Relaxed surfaces of MoZn7 (Fm-3m)

Miller indices refer to the conventional cell with roughly a = 7.7 Å. A slab's termination, or an adsorbate's site, needn't be the most stable one. Unless it was free, the lattice is the bulk crystal's, which may come from another functional.

A (111) slab (3 Mo and 21 Zn atoms), relaxed in PBEsol with the first 8 atoms held:
24
Lattice="5.422 0 0 -2.711 4.6955 0 0 0 25.6475" pbc="T T F"
Zn 0 1.565 11.717
Zn 2.711 1.565 11.717
Zn -1.355 3.913 11.717
Zn 1.355 3.913 11.717
Zn 1.355 0.783 13.931
Zn 4.066 0.783 13.931
Mo 0 3.13 13.931
Zn 2.711 3.13 13.931
Zn 0 3.13 7.077
Zn 1.398 0.807 7.321
Zn 4.024 0.807 7.321
Zn 2.711 3.081 7.321
Mo 0 0 9.461
Zn -1.345 2.354 9.531
Zn 1.345 2.354 9.531
Zn 0 4.683 9.531
Zn -1.341 2.356 16.126
Zn 1.341 2.356 16.126
Zn 0 4.678 16.126
Zn 0 0 16.585
Mo 2.711 1.565 18.192
Zn 0 1.618 18.602
Zn -1.31 3.886 18.602
Zn 1.31 3.886 18.602

A (100) slab (3 Mo and 21 Zn atoms), relaxed in PBEsol:
24
Lattice="5.422 0 0 0 5.422 0 0 0 26.0817" pbc="T T F"
Zn 1.22 1.038 7.627
Zn 1.235 3.938 7.606
Zn 4.137 3.954 7.627
Zn 5.3 2.418 9.286
Mo 2.632 2.541 9.272
Zn 2.755 5.294 9.286
Zn 1.26 1.144 11.111
Zn 4.019 1.154 11.127
Zn 1.248 3.926 11.052
Zn 4.029 3.913 11.111
Zn 5.328 2.526 13.031
Zn 2.587 2.586 13.031
Mo 5.368 5.227 13.031
Zn 2.648 5.267 13.031
Zn 4.019 1.154 14.935
Zn 4.029 3.913 14.95
Zn 1.26 1.144 14.95
Zn 1.248 3.926 15.009
Zn 5.3 2.418 16.775
Mo 2.632 2.541 16.789
Zn 2.755 5.294 16.775
Zn 1.22 1.038 18.435
Zn 4.137 3.954 18.435
Zn 1.235 3.938 18.456

A (311) slab (5 Mo and 35 Zn atoms), relaxed in PBEsol with the first 12 atoms held:
40
Lattice="5.422 0 0 -2.711 8.9913 0 0 0 26.1396" pbc="T T F"
Zn 1.355 2.861 11.914
Zn 4.066 2.861 11.914
Zn 0 7.357 11.914
Zn 2.711 7.357 11.914
Zn 0 0.817 13.07
Mo 2.711 0.817 13.07
Zn -1.355 5.313 13.07
Zn 1.355 5.313 13.07
Zn 0 3.27 14.226
Zn 2.711 3.27 14.226
Zn -1.355 7.765 14.226
Zn 1.355 7.765 14.226
Zn 2.71 6.648 7.434
Zn 1.414 1.865 7.61
Zn 4.012 1.864 7.606
Zn 0 8.766 8.34
Zn 1.428 4.349 8.595
Zn 3.994 4.351 8.592
Mo 2.711 8.954 8.611
Zn -1.315 6.906 9.6
Zn 1.314 6.906 9.602
Zn -0.001 2.406 9.724
Mo -0.001 4.874 10.733
Zn 1.41 0.45 10.759
Zn 4.012 0.45 10.758
Zn 2.711 4.87 10.819
Mo 2.711 5.735 15.342
Zn 0.001 5.78 15.349
Zn 1.417 1.166 15.405
Zn 4.008 1.167 15.404
Zn 2.71 8.188 16.398
Zn 1.316 3.704 16.54
Zn 4.108 3.704 16.544
Mo 0.003 1.613 17.54
Zn -1.325 6.213 17.577
Zn 1.321 6.209 17.581
Zn 2.715 1.81 17.812
Zn -1.28 8.668 18.488
Zn 1.29 8.669 18.497
Zn 2.709 4.224 18.72

A (110) slab (4 Mo and 28 Zn atoms), relaxed in PBEsol with the first 12 atoms held:
32
Lattice="5.422 0 0 0 7.6678 0 0 0 25.4239" pbc="T T F"
Mo 0 0 11.356
Zn 2.711 0 11.356
Zn 0 3.834 11.356
Zn 2.711 3.834 11.356
Zn 1.355 1.917 12.712
Zn 4.066 1.917 12.712
Zn 1.355 5.751 12.712
Zn 4.066 5.751 12.712
Zn 0 0 14.067
Zn 2.711 0 14.067
Zn 0 3.834 14.067
Mo 2.711 3.834 14.067
Zn 1.352 2.014 7.449
Zn 4.07 2.014 7.449
Zn 2.711 5.961 7.519
Zn 0 4.032 8.479
Zn 0 0.121 8.676
Mo 2.711 3.785 8.768
Zn 1.359 5.816 9.928
Zn 4.063 5.816 9.928
Zn 1.383 1.884 10.056
Zn 4.039 1.884 10.056
Zn 1.328 5.718 15.367
Zn 4.094 5.718 15.367
Zn 1.352 1.982 15.496
Zn 4.07 1.982 15.496
Zn 2.711 3.955 16.748
Mo 0 7.619 16.656
Zn 2.711 0.198 16.945
Zn 0 2.127 17.905
Zn 1.359 5.848 17.975
Zn 4.063 5.848 17.975
